Relaxed structures: YRh2Pt

In YRh2Pt, one Pt atom in 9 (site 1 of 2) was replaced by Al, Co or Ag. All runs used one cell of 36 atoms, in which the atoms and the lattice relaxed.

YRh2Pt (C2/m), relaxed in HSE06:
{"group": "C2/m", "cell": {"a": 9.064, "b": 5.233, "c": 9.247, "beta": 109.04}, "sites": [["Pt", "2d", 0, 0.5, 0.5], ["Pt", "4i", 0.1666, 0.5, 0.0011], ["Rh", "4i", 0.0851, 0.5, 0.2509], ["Rh", "8j", 0.1675, 0.2477, 0.7496], ["Y", "2a", 0, 0, 0], ["Y", "4i", 0.1379, 0, 0.4144]]}

Al substituting for Pt (site 1 of 2) in YRh2Pt (C2/m), 1 in 9, relaxed in r2SCAN:
{"group": "C2/m", "cell": {"a": 9.154, "b": 15.845, "c": 9.173, "beta": 109.48}, "sites": [["Al", "2d", 0, 0.5, 0.5], ["Pt", "4h", 0, 0.1659, 0.5], ["Pt", "4i", 0.1597, 0.5, 0.9964], ["Pt", "8j", 0.1709, 0.1635, 0.003], ["Rh", "4i", 0.0899, 0.5, 0.2622], ["Rh", "8j", 0.0833, 0.1669, 0.2481], ["Rh", "8j", 0.163, 0.416, 0.7395], ["Rh", "8j", 0.1676, 0.0818, 0.7503], ["Rh", "8j", 0.169, 0.2498, 0.7513], ["Y", "2a", 0, 0, 0], ["Y", "4g", 0, 0.33, 0], ["Y", "4i", 0.1356, 0, 0.4155], ["Y", "8j", 0.14, 0.3313, 0.4164]]}

Al substituting for Pt (site 1 of 2) in YRh2Pt (C2/m), 1 in 9, relaxed in PBEsol:
{"group": "C2/m", "cell": {"a": 9.096, "b": 15.746, "c": 9.109, "beta": 109.48}, "sites": [["Al", "2d", 0, 0.5, 0.5], ["Pt", "4h", 0, 0.1661, 0.5], ["Pt", "4i", 0.1604, 0.5, 0.9968], ["Pt", "8j", 0.1704, 0.1638, 0.0024], ["Rh", "4i", 0.0892, 0.5, 0.2608], ["Rh", "8j", 0.0835, 0.1668, 0.2485], ["Rh", "8j", 0.1634, 0.4161, 0.7409], ["Rh", "8j", 0.1675, 0.0819, 0.7499], ["Rh", "8j", 0.1686, 0.2499, 0.7511], ["Y", "2a", 0, 0, 0], ["Y", "4g", 0, 0.3304, 0], ["Y", "4i", 0.1355, 0, 0.4157], ["Y", "8j", 0.1402, 0.3313, 0.4165]]}

Al substituting for Pt (site 1 of 2) in YRh2Pt (C2/m), 1 in 9, relaxed in HSE06:
{"group": "C2/m", "cell": {"a": 9.126, "b": 15.795, "c": 9.139, "beta": 109.47}, "sites": [["Al", "2d", 0, 0.5, 0.5], ["Pt", "4h", 0, 0.1661, 0.5], ["Pt", "4i", 0.1596, 0.5, 0.9966], ["Pt", "8j", 0.1713, 0.1633, 0.0032], ["Rh", "4i", 0.0904, 0.5, 0.2636], ["Rh", "8j", 0.0833, 0.1671, 0.2482], ["Rh", "8j", 0.1627, 0.4161, 0.7383], ["Rh", "8j", 0.1674, 0.0815, 0.7497], ["Rh", "8j", 0.1696, 0.2497, 0.751], ["Y", "2a", 0, 0, 0], ["Y", "4g", 0, 0.3296, 0], ["Y", "4i", 0.1352, 0, 0.4147], ["Y", "8j", 0.1396, 0.3313, 0.4155]]}

Co substituting for Pt (site 1 of 2) in YRh2Pt (C2/m), 1 in 9, spin-polarized, relaxed in r2SCAN:
{"group": "C2/m", "cell": {"a": 9.122, "b": 15.773, "c": 9.2, "beta": 109.44}, "sites": [["Co", "2d", 0, 0.5, 0.5], ["Pt", "4h", 0, 0.166, 0.5], ["Pt", "4i", 0.1623, 0.5, 0.9969], ["Pt", "8j", 0.1703, 0.1638, 0.0028], ["Rh", "4i", 0.0876, 0.5, 0.2577], ["Rh", "8j", 0.0846, 0.1662, 0.2492], ["Rh", "8j", 0.161, 0.4163, 0.738], ["Rh", "8j", 0.1675, 0.2503, 0.751], ["Rh", "8j", 0.1682, 0.0822, 0.7503], ["Y", "2a", 0, 0, 0], ["Y", "4g", 0, 0.331, 0], ["Y", "4i", 0.1371, 0, 0.4165], ["Y", "8j", 0.1395, 0.3326, 0.4171]]}

Co substituting for Pt (site 1 of 2) in YRh2Pt (C2/m), 1 in 9, spin-polarized, relaxed in PBEsol:
{"group": "C2/m", "cell": {"a": 9.044, "b": 15.66, "c": 9.129, "beta": 109.26}, "sites": [["Co", "2d", 0, 0.5, 0.5], ["Pt", "4h", 0, 0.166, 0.5], ["Pt", "4i", 0.1613, 0.5, 0.9978], ["Pt", "8j", 0.1696, 0.1646, 0.0021], ["Rh", "4i", 0.0868, 0.5, 0.2614], ["Rh", "8j", 0.0841, 0.1658, 0.2493], ["Rh", "8j", 0.1628, 0.417, 0.7397], ["Rh", "8j", 0.1672, 0.2507, 0.7504], ["Rh", "8j", 0.1694, 0.0825, 0.7505], ["Y", "2a", 0, 0, 0], ["Y", "4g", 0, 0.3316, 0], ["Y", "4i", 0.1391, 0, 0.4173], ["Y", "8j", 0.139, 0.3331, 0.4183]]}

Co substituting for Pt (site 1 of 2) in YRh2Pt (C2/m), 1 in 9, spin-polarized, relaxed in HSE06:
{"group": "C2/m", "cell": {"a": 9.096, "b": 15.726, "c": 9.189, "beta": 109.44}, "sites": [["Co", "2d", 0, 0.5, 0.5], ["Pt", "4h", 0, 0.1663, 0.5], ["Pt", "4i", 0.1648, 0.5, 0.9977], ["Pt", "8j", 0.1696, 0.1644, 0.0028], ["Rh", "4i", 0.087, 0.5, 0.2534], ["Rh", "8j", 0.0855, 0.1664, 0.2503], ["Rh", "8j", 0.1611, 0.4162, 0.7395], ["Rh", "8j", 0.167, 0.082, 0.7495], ["Rh", "8j", 0.1676, 0.2503, 0.7503], ["Y", "2a", 0, 0, 0], ["Y", "4g", 0, 0.3311, 0], ["Y", "4i", 0.1362, 0, 0.4153], ["Y", "8j", 0.1391, 0.3325, 0.4152]]}

Ag substituting for Pt (site 1 of 2) in YRh2Pt (C2/m), 1 in 9, relaxed in r2SCAN:
{"group": "C2/m", "cell": {"a": 9.118, "b": 15.795, "c": 9.268, "beta": 109.1}, "sites": [["Ag", "2d", 0, 0.5, 0.5], ["Pt", "4h", 0, 0.167, 0.5], ["Pt", "4i", 0.1662, 0.5, 0.0011], ["Pt", "8j", 0.1671, 0.1662, 0.0004], ["Rh", "4i", 0.0845, 0.5, 0.2483], ["Rh", "8j", 0.0844, 0.167, 0.2499], ["Rh", "8j", 0.1667, 0.0825, 0.7489], ["Rh", "8j", 0.168, 0.2505, 0.7502], ["Rh", "8j", 0.1689, 0.4158, 0.753], ["Y", "2a", 0, 0, 0], ["Y", "4g", 0, 0.3323, 0], ["Y", "4i", 0.1351, 0, 0.4137], ["Y", "8j", 0.1389, 0.332, 0.4133]]}

Ag substituting for Pt (site 1 of 2) in YRh2Pt (C2/m), 1 in 9, relaxed in PBEsol:
{"group": "C2/m", "cell": {"a": 9.063, "b": 15.696, "c": 9.197, "beta": 109.13}, "sites": [["Ag", "2d", 0, 0.5, 0.5], ["Pt", "4h", 0, 0.1669, 0.5], ["Pt", "4i", 0.1662, 0.5, 0.0008], ["Pt", "8j", 0.167, 0.1662, 0.0002], ["Rh", "4i", 0.0844, 0.5, 0.2484], ["Rh", "8j", 0.0843, 0.167, 0.2499], ["Rh", "8j", 0.1667, 0.0825, 0.749], ["Rh", "8j", 0.1679, 0.2505, 0.7502], ["Rh", "8j", 0.1687, 0.4158, 0.7527], ["Y", "2a", 0, 0, 0], ["Y", "4g", 0, 0.3325, 0], ["Y", "4i", 0.1356, 0, 0.4146], ["Y", "8j", 0.1391, 0.3321, 0.4143]]}

Ag substituting for Pt (site 1 of 2) in YRh2Pt (C2/m), 1 in 9, relaxed in HSE06:
{"group": "C2/m", "cell": {"a": 9.086, "b": 15.745, "c": 9.246, "beta": 109.08}, "sites": [["Ag", "2d", 0, 0.5, 0.5], ["Pt", "4h", 0, 0.1671, 0.5], ["Pt", "4i", 0.1664, 0.5, 0.0018], ["Pt", "8j", 0.1671, 0.1662, 0.0006], ["Rh", "4i", 0.0846, 0.5, 0.2483], ["Rh", "8j", 0.0849, 0.1671, 0.2505], ["Rh", "8j", 0.1664, 0.0824, 0.748], ["Rh", "8j", 0.1679, 0.2507, 0.7499], ["Rh", "8j", 0.169, 0.4158, 0.7537], ["Y", "2a", 0, 0, 0], ["Y", "4g", 0, 0.3322, 0], ["Y", "4i", 0.1345, 0, 0.4126], ["Y", "8j", 0.1387, 0.3318, 0.412]]}
